Relaxed structures: AlSb/In0.8125Al0.1875As on InAs0.625P0.375(001)

Each layer is strained to the substrate's lattice, and an alloy is one quasirandom cell.

Bulk In0.8125Al0.1875As, strained in its (001) plane (In0.8125Al0.1875As), relaxed in r2SCAN+rVV10:
{"group": "C2", "cell": {"a": 12.022, "b": 12.022, "c": 11.989, "beta": 90.0}, "sites": [["Al", "2a", 0, 0.7458, 0], ["Al", "4c", 0, 0.5021, 0.2476], ["As", "4c", 0.113, 0.6249, 0.8751], ["As", "4c", 0.119, 0.619, 0.3673], ["As", "4c", 0.1193, 0.381, 0.1325], ["As", "4c", 0.1197, 0.3818, 0.6349], ["As", "4c", 0.12, 0.8682, 0.1152], ["As", "4c", 0.1253, 0.1255, 0.8774], ["As", "4c", 0.1256, 0.8745, 0.6228], ["As", "4c", 0.126, 0.1251, 0.3749], ["In", "2a", 0, 0.2547, 0], ["In", "2b", 0, 0.2548, 0.5], ["In", "2b", 0, 0.7455, 0.5], ["In", "4c", 0.0005, 0.9975, 0.2475], ["In", "4c", 0.2456, 0.5002, 0.5005], ["In", "4c", 0.2457, 0.4999, 0.9997], ["In", "4c", 0.2478, 0.7496, 0.7523], ["In", "4c", 0.248, 0.7503, 0.2476]]}

A superlattice of the two layers (29 Al, 24 As, 19 In and 24 Sb atoms), relaxed in r2SCAN:
96
Lattice="8.5008 0 0 0 8.5008 0 0 0 36.9144" pbc="T T T"
Al 4.274 4.272 0.811
Al 8.476 4.27 0.801
Al 4.274 8.48 0.808
Al 8.477 8.479 0.765
Sb 2.114 8.477 2.339
Sb 2.122 4.273 2.353
Sb 6.378 4.252 2.406
Sb 6.387 8.499 2.39
Al 2.122 2.122 3.907
Al 6.379 2.121 3.964
Al 2.122 6.378 3.951
Al 6.38 6.379 3.968
Sb 0.015 2.124 5.521
Sb 4.236 2.123 5.516
Sb 0.005 6.377 5.539
Sb 4.246 6.378 5.532
Al 0.005 0.004 7.107
Al 4.246 0.004 7.105
Al 0.005 4.247 7.106
Al 4.246 4.246 7.104
Sb 2.125 0 8.687
Sb 6.376 0.002 8.68
Sb 6.377 4.249 8.682
Sb 2.124 4.251 8.689
Al 2.123 2.123 10.263
Al 6.379 2.123 10.261
Al 2.123 6.378 10.266
Al 6.379 6.378 10.264
Sb 0.001 2.116 11.845
Sb 4.25 2.126 11.831
Sb 4.249 6.376 11.839
Sb 0.002 6.385 11.853
Al 4.247 0.005 13.411
Al 0.005 4.246 13.413
Al 4.247 4.246 13.411
Al 0.004 0.005 13.451
Sb 2.147 0.015 15.022
Sb 6.355 0.006 15.005
Sb 2.126 4.236 14.997
Sb 6.376 4.245 14.978
Al 2.148 2.137 16.623
Al 6.355 2.137 16.578
Al 2.147 6.365 16.567
Al 6.355 6.365 16.559
Sb 8.48 2.106 18.131
Sb 8.498 6.394 18.079
Sb 4.275 2.219 18.209
Sb 4.255 6.281 18.156
Al 4.273 4.277 19.877
In 8.472 4.275 19.851
In 4.275 8.476 19.85
In 8.468 8.474 19.913
As 2.219 4.257 21.247
As 6.278 4.358 21.35
As 2.147 8.499 21.377
As 6.343 8.394 21.479
In 2.169 2.167 22.847
In 6.336 2.161 22.851
In 2.162 6.339 22.858
Al 6.337 6.338 22.863
As 8.401 6.36 24.241
As 0.004 2.132 24.324
As 4.251 2.227 24.447
As 4.35 6.269 24.36
Al 4.267 4.267 25.832
In 8.486 4.268 25.832
In 4.265 8.479 25.834
In 8.483 8.477 25.832
As 2.23 4.263 27.244
As 6.271 4.25 27.27
As 6.364 0 27.393
As 2.135 8.494 27.365
In 2.17 2.169 28.868
In 6.336 2.168 28.874
In 2.169 6.337 28.862
In 6.333 6.334 28.868
As 0.001 6.353 30.337
As 8.494 2.145 30.365
As 4.263 2.23 30.499
As 4.25 6.271 30.473
Al 4.267 4.267 31.92
In 8.481 4.265 31.913
In 4.268 8.486 31.912
In 8.477 8.483 31.87
As 2.225 4.251 33.312
As 2.111 0.002 33.391
As 6.274 4.352 33.396
As 6.384 8.401 33.475
In 2.142 2.149 34.888
In 6.359 2.146 34.875
In 2.14 6.355 34.887
Al 6.358 6.358 34.875
As 8.394 6.354 36.324
As 8.496 2.143 36.419
As 4.356 6.376 36.36
As 4.256 2.125 36.456
